Relaxed structures from a DFT study of cyclo[CH2CH2CH2CHCH2CH2CHCH] adsorbed on Si-terminated IrSi(011) (axes b < a < c)

They can include metastable forms and reference structures, such as a clean host or a free molecule. Learned potentials proposed many of the starting structures, and made any amorphous part.

A slab (C8H13Ir48Si48), relaxed in rev-vdW-DF2 with the first 48 atoms held:
117
Lattice="13.176 0 0 -5.5698 11.9409 0 0 0 25" pbc="T T F"
Si 6.923 2.416 6
Si -0.296 2.818 6
Si 2.237 5.401 6
Si 8.194 5.803 6
Si -2.449 8.386 6
Si 3.507 8.788 6
Si 6.04 11.371 6
Si -1.179 11.774 6
Ir 0.398 0.6 6.788
Ir 4.62 2.107 6.788
Ir 8.888 3.585 6.788
Ir -0.066 5.092 6.788
Ir 4.201 6.571 6.788
Ir 8.423 8.078 6.788
Ir -0.485 9.556 6.788
Ir 3.737 11.063 6.788
Ir 6.696 0.194 7.05
Ir 10.963 1.672 7.05
Ir 2.009 3.179 7.05
Ir 6.277 4.657 7.05
Ir -2.677 6.164 7.05
Ir 1.59 7.643 7.05
Ir 5.812 9.15 7.05
Ir -3.096 10.628 7.05
Si 2.703 0.961 7.837
Si 8.66 1.364 7.837
Si 11.193 3.947 7.837
Si 3.973 4.349 7.837
Si 6.506 6.932 7.837
Si -0.713 7.334 7.837
Si 1.82 9.917 7.837
Si 7.777 10.319 7.837
Si 12.434 0.724 8.916
Si 5.215 1.126 8.916
Si 7.747 3.709 8.916
Si 0.528 4.111 8.916
Si 3.061 6.694 8.916
Si 9.018 7.096 8.916
Si -1.625 9.68 8.916
Si 4.331 10.082 8.916
Ir 10.131 0.415 9.704
Ir 1.222 1.894 9.704
Ir 5.444 3.401 9.704
Ir 9.712 4.879 9.704
Ir 0.758 6.386 9.704
Ir 5.025 7.864 9.704
Ir -3.929 9.371 9.704
Ir 0.339 10.849 9.704
Ir 7.518 1.498 9.897
Ir 2.836 4.491 9.908
Ir 7.117 5.958 9.906
Ir -1.855 7.479 9.881
Ir 2.419 8.938 9.907
Ir 6.638 10.465 9.901
Ir -2.263 11.929 9.915
Ir -1.383 2.967 9.957
Si 3.511 2.272 10.731
Si -1.182 5.272 10.693
Si 4.82 5.634 10.735
Si 7.316 8.244 10.716
Si 2.631 11.228 10.721
Si -4.556 11.602 10.739
Si 9.509 2.639 10.757
Si 0.124 8.617 10.752
Si 0.085 2.118 11.868
Si 6.133 2.478 11.871
Si 8.624 5.071 11.923
Si 1.438 5.476 11.888
Si 3.888 8.09 11.873
Si -3.237 8.478 11.872
Si -0.792 11.075 11.888
Si 5.199 11.497 11.91
Ir 6.837 0.254 12.538
Ir -2.532 6.261 12.484
Ir 5.949 9.238 12.536
Ir 2.147 3.257 12.565
Ir 6.291 4.82 12.563
Ir 1.588 7.802 12.597
Ir -3.089 10.796 12.613
Ir 11.002 1.835 12.737
Ir -0.533 4.307 12.716
Ir 3.3 10.275 12.747
Ir 4.192 1.339 12.789
Ir 8.361 2.83 12.762
Ir 3.682 5.854 12.798
Ir 7.993 7.294 12.766
Ir -1.008 8.841 12.817
Ir 7.485 11.818 12.79
Si 1.857 1.048 13.403
Si 4.408 3.619 13.396
Si -0.311 6.572 13.403
Si 5.666 7.023 13.384
Si 8.199 9.568 13.4
Si 0.977 10.005 13.42
Si 9.029 0.605 13.61
Si 10.334 4.04 13.617
H 11.723 0.415 14.814
C 11.08 1.313 14.909
H 7.779 2.688 14.881
H -0.321 2.399 15.306
C 9.707 0.778 15.381
C 10.207 4.332 15.499
H 10.412 5.416 15.566
H 8.145 4.925 15.693
C 11.883 2.25 15.809
H 4.299 11.708 15.799
C 8.101 2.808 15.952
C 8.811 4.148 16.109
C 11.351 3.627 16.272
H -0.959 4.308 16.28
C 8.836 1.535 16.395
H 7.145 2.876 16.5
H 8.071 0.81 16.72
H 12.115 1.663 16.721
H 8.896 4.367 17.193
H 9.432 1.756 17.301
H 11.025 3.554 17.324

A slab (C8H13Ir48Si48), relaxed in rev-vdW-DF2 with the first 48 atoms held:
117
Lattice="13.176 0 0 -5.5698 11.9409 0 0 0 25" pbc="T T F"
Si 6.923 2.416 6
Si -0.296 2.818 6
Si 2.237 5.401 6
Si 8.194 5.803 6
Si -2.449 8.386 6
Si 3.507 8.788 6
Si 6.04 11.371 6
Si -1.179 11.774 6
Ir 0.398 0.6 6.788
Ir 4.62 2.107 6.788
Ir 8.888 3.585 6.788
Ir -0.066 5.092 6.788
Ir 4.201 6.571 6.788
Ir 8.423 8.078 6.788
Ir -0.485 9.556 6.788
Ir 3.737 11.063 6.788
Ir 6.696 0.194 7.05
Ir 10.963 1.672 7.05
Ir 2.009 3.179 7.05
Ir 6.277 4.657 7.05
Ir -2.677 6.164 7.05
Ir 1.59 7.643 7.05
Ir 5.812 9.15 7.05
Ir -3.096 10.628 7.05
Si 2.703 0.961 7.837
Si 8.66 1.364 7.837
Si 11.193 3.947 7.837
Si 3.973 4.349 7.837
Si 6.506 6.932 7.837
Si -0.713 7.334 7.837
Si 1.82 9.917 7.837
Si 7.777 10.319 7.837
Si 12.434 0.724 8.916
Si 5.215 1.126 8.916
Si 7.747 3.709 8.916
Si 0.528 4.111 8.916
Si 3.061 6.694 8.916
Si 9.018 7.096 8.916
Si -1.625 9.68 8.916
Si 4.331 10.082 8.916
Ir 10.131 0.415 9.704
Ir 1.222 1.894 9.704
Ir 5.444 3.401 9.704
Ir 9.712 4.879 9.704
Ir 0.758 6.386 9.704
Ir 5.025 7.864 9.704
Ir -3.929 9.371 9.704
Ir 0.339 10.849 9.704
Ir 7.518 1.509 9.899
Ir -1.383 2.964 9.906
Ir 2.834 4.492 9.905
Ir 7.109 5.958 9.911
Ir -1.858 7.465 9.888
Ir 6.637 10.459 9.905
Ir -2.259 11.928 9.905
Ir 2.422 8.939 9.952
Si 3.516 2.268 10.722
Si -1.157 5.25 10.719
Si 4.816 5.627 10.733
Si 7.312 8.243 10.727
Si 0.135 8.611 10.735
Si 2.603 11.254 10.699
Si -4.56 11.607 10.734
Si 9.503 2.645 10.751
Si 3.894 8.075 11.848
Si 0.081 2.131 11.881
Si 6.137 2.482 11.88
Si 8.577 5.102 11.881
Si 1.4 5.51 11.924
Si -3.25 8.451 11.863
Si -0.759 11.066 11.898
Si 5.246 11.449 11.882
Ir 2.145 3.26 12.541
Ir -2.535 6.228 12.481
Ir 6.833 0.267 12.566
Ir 10.961 1.831 12.606
Ir 6.282 4.817 12.59
Ir 5.945 9.225 12.565
Ir -3.086 10.789 12.556
Ir 1.625 7.775 12.73
Ir -1.01 8.819 12.729
Ir 3.278 10.271 12.684
Ir 4.183 1.325 12.784
Ir 8.368 2.871 12.81
Ir -0.501 4.331 12.769
Ir 3.684 5.843 12.791
Ir 7.993 7.306 12.782
Ir 7.483 11.825 12.801
Si 9.062 0.598 13.411
Si 1.855 1.048 13.393
Si 4.401 3.6 13.402
Si 10.351 4.043 13.409
Si 5.664 7.01 13.392
Si 8.205 9.588 13.394
Si 0.909 10.019 13.609
Si -0.346 6.618 13.676
H 3.169 8.647 14.65
C 2.182 8.193 14.86
H 1.624 5.272 15.01
H -1.562 8.725 15.171
C 1.312 9.37 15.371
H -1.713 6.263 15.565
C -0.72 6.75 15.555
H 3.513 6.699 15.575
C 2.501 7.056 15.843
H 1.993 10.105 15.843
C 1.644 5.798 15.983
C -0.988 8.211 15.976
C 0.2 9.085 16.377
C 0.208 5.95 16.482
H -0.204 4.932 16.594
H 2.184 5.118 16.666
H -0.204 10.056 16.71
H 2.605 7.531 16.84
H -1.674 8.187 16.843
H 0.668 8.643 17.277
H 0.2 6.392 17.495

A slab (C8H13Ir48Si48), relaxed in rev-vdW-DF2 with the first 48 atoms held:
117
Lattice="13.176 0 0 -5.5698 11.9409 0 0 0 25" pbc="T T F"
Si 6.923 2.416 6
Si -0.296 2.818 6
Si 2.237 5.401 6
Si 8.194 5.803 6
Si -2.449 8.386 6
Si 3.507 8.788 6
Si 6.04 11.371 6
Si -1.179 11.774 6
Ir 0.398 0.6 6.788
Ir 4.62 2.107 6.788
Ir 8.888 3.585 6.788
Ir -0.066 5.092 6.788
Ir 4.201 6.571 6.788
Ir 8.423 8.078 6.788
Ir -0.485 9.556 6.788
Ir 3.737 11.063 6.788
Ir 6.696 0.194 7.05
Ir 10.963 1.672 7.05
Ir 2.009 3.179 7.05
Ir 6.277 4.657 7.05
Ir -2.677 6.164 7.05
Ir 1.59 7.643 7.05
Ir 5.812 9.15 7.05
Ir -3.096 10.628 7.05
Si 2.703 0.961 7.837
Si 8.66 1.364 7.837
Si 11.193 3.947 7.837
Si 3.973 4.349 7.837
Si 6.506 6.932 7.837
Si -0.713 7.334 7.837
Si 1.82 9.917 7.837
Si 7.777 10.319 7.837
Si 12.434 0.724 8.916
Si 5.215 1.126 8.916
Si 7.747 3.709 8.916
Si 0.528 4.111 8.916
Si 3.061 6.694 8.916
Si 9.018 7.096 8.916
Si -1.625 9.68 8.916
Si 4.331 10.082 8.916
Ir 10.131 0.415 9.704
Ir 1.222 1.894 9.704
Ir 5.444 3.401 9.704
Ir 9.712 4.879 9.704
Ir 0.758 6.386 9.704
Ir 5.025 7.864 9.704
Ir -3.929 9.371 9.704
Ir 0.339 10.849 9.704
Ir -1.369 2.97 9.893
Ir 2.833 4.487 9.906
Ir 7.114 5.954 9.903
Ir -1.848 7.48 9.897
Ir 2.419 8.937 9.903
Ir 6.635 10.463 9.902
Ir -2.264 11.926 9.914
Ir 7.551 1.541 9.968
Si 3.497 2.267 10.729
Si 9.549 2.648 10.749
Si -1.175 5.26 10.704
Si 4.803 5.642 10.724
Si 7.312 8.241 10.714
Si 2.638 11.225 10.717
Si -4.558 11.599 10.729
Si 0.13 8.613 10.751
Si 0.081 2.095 11.865
Si 6.064 2.428 11.86
Si 8.596 5.029 11.909
Si 1.434 5.472 11.885
Si 3.875 8.082 11.88
Si -3.254 8.443 11.873
Si -0.82 11.059 11.89
Si 5.178 11.454 11.926
Ir 6.81 0.208 12.511
Ir 10.941 1.853 12.549
Ir 6.245 4.791 12.518
Ir -2.547 6.213 12.5
Ir 5.945 9.212 12.541
Ir 2.126 3.244 12.564
Ir 1.572 7.793 12.602
Ir -3.121 10.775 12.591
Ir -0.513 4.284 12.732
Ir 3.287 10.265 12.739
Ir 4.149 1.314 12.794
Ir 8.236 2.756 12.801
Ir 3.665 5.842 12.796
Ir 7.981 7.258 12.755
Ir -1.032 8.819 12.798
Ir 7.444 11.802 12.77
Si 1.811 1.026 13.412
Si 4.368 3.6 13.402
Si -0.325 6.559 13.403
Si 5.653 7 13.376
Si 8.183 9.549 13.396
Si 0.955 9.986 13.422
Si 10.394 3.984 13.542
Si 9.075 0.615 13.645
H 7.681 4.409 14.753
C 8.287 3.502 14.897
H 11.519 1.891 15.103
C 9.689 3.988 15.301
H 6.874 0.645 15.453
C 8.998 0.44 15.553
H 9.599 5.051 15.595
H 3.22 11.297 15.648
H 6.442 2.825 15.725
C 7.517 2.642 15.899
C 7.696 1.116 16.021
C 11.126 1.923 16.14
H 5.357 11.748 16.229
C 10.268 0.68 16.382
C 10.503 3.297 16.405
H -1.851 3.993 16.642
H 12.011 1.826 16.792
H 7.741 3.104 16.881
H 7.529 0.835 17.078
H 9.889 3.247 17.326
H 9.978 0.654 17.452

A slab (C8H13Ir48Si48), relaxed in rev-vdW-DF2 with the first 48 atoms held:
117
Lattice="13.176 0 0 -5.5698 11.9409 0 0 0 25" pbc="T T F"
Si 6.923 2.416 6
Si -0.296 2.818 6
Si 2.237 5.401 6
Si 8.194 5.803 6
Si -2.449 8.386 6
Si 3.507 8.788 6
Si 6.04 11.371 6
Si -1.179 11.774 6
Ir 0.398 0.6 6.788
Ir 4.62 2.107 6.788
Ir 8.888 3.585 6.788
Ir -0.066 5.092 6.788
Ir 4.201 6.571 6.788
Ir 8.423 8.078 6.788
Ir -0.485 9.556 6.788
Ir 3.737 11.063 6.788
Ir 6.696 0.194 7.05
Ir 10.963 1.672 7.05
Ir 2.009 3.179 7.05
Ir 6.277 4.657 7.05
Ir -2.677 6.164 7.05
Ir 1.59 7.643 7.05
Ir 5.812 9.15 7.05
Ir -3.096 10.628 7.05
Si 2.703 0.961 7.837
Si 8.66 1.364 7.837
Si 11.193 3.947 7.837
Si 3.973 4.349 7.837
Si 6.506 6.932 7.837
Si -0.713 7.334 7.837
Si 1.82 9.917 7.837
Si 7.777 10.319 7.837
Si 12.434 0.724 8.916
Si 5.215 1.126 8.916
Si 7.747 3.709 8.916
Si 0.528 4.111 8.916
Si 3.061 6.694 8.916
Si 9.018 7.096 8.916
Si -1.625 9.68 8.916
Si 4.331 10.082 8.916
Ir 10.131 0.415 9.704
Ir 1.222 1.894 9.704
Ir 5.444 3.401 9.704
Ir 9.712 4.879 9.704
Ir 0.758 6.386 9.704
Ir 5.025 7.864 9.704
Ir -3.929 9.371 9.704
Ir 0.339 10.849 9.704
Ir 7.52 1.507 9.905
Ir -1.371 2.974 9.902
Ir 7.118 5.958 9.889
Ir -1.85 7.473 9.914
Ir 2.429 8.944 9.909
Ir 6.64 10.452 9.911
Ir -2.265 11.919 9.899
Ir 2.836 4.488 9.955
Si 3.496 2.278 10.726
Si 9.506 2.652 10.718
Si -1.179 5.256 10.729
Si 4.84 5.634 10.713
Si 0.137 8.616 10.736
Si 2.633 11.226 10.73
Si -4.555 11.607 10.74
Si 7.315 8.235 10.754
Si 0.171 2.099 11.908
Si 6.08 2.506 11.921
Si 8.597 5.126 11.874
Si 1.445 5.468 11.86
Si 3.917 8.095 11.892
Si -3.244 8.449 11.89
Si -0.788 11.062 11.865
Si 5.261 11.427 11.88
Ir 6.835 0.273 12.544
Ir 10.986 1.837 12.542
Ir 6.296 4.83 12.52
Ir -2.532 6.241 12.601
Ir 1.608 7.805 12.579
Ir 5.962 9.221 12.604
Ir -3.097 10.781 12.56
Ir 4.157 1.294 12.699
Ir 2.133 3.288 12.693
Ir 3.688 5.815 12.741
Ir 8.359 2.861 12.769
Ir -0.502 4.317 12.77
Ir 7.998 7.304 12.817
Ir -0.997 8.839 12.797
Ir 3.311 10.292 12.796
Ir 7.491 11.827 12.78
Si 9.096 0.639 13.38
Si 10.333 4.016 13.395
Si -0.28 6.601 13.397
Si 5.652 6.98 13.412
Si 8.216 9.593 13.427
Si 0.98 10.005 13.399
Si 1.901 0.996 13.626
Si 4.398 3.572 13.623
H 0.48 3.225 14.736
C 1.58 3.199 14.857
H 2.195 5.29 14.97
H 4.818 1.116 15.125
C 1.845 1.761 15.381
H 5.903 3.279 15.395
C 4.795 3.245 15.472
C 1.912 4.48 15.67
H 0.937 1.403 15.902
C 4.465 1.807 15.922
H 4.723 5.329 16.004
H 0.948 4.812 16.103
C 3.027 1.424 16.306
H 3.02 0.326 16.431
C 4.404 4.364 16.442
H 5.097 1.575 16.802
C 2.922 4.472 16.82
H 2.808 1.82 17.309
H 4.99 4.249 17.373
H 2.792 5.431 17.352
H 2.652 3.7 17.554
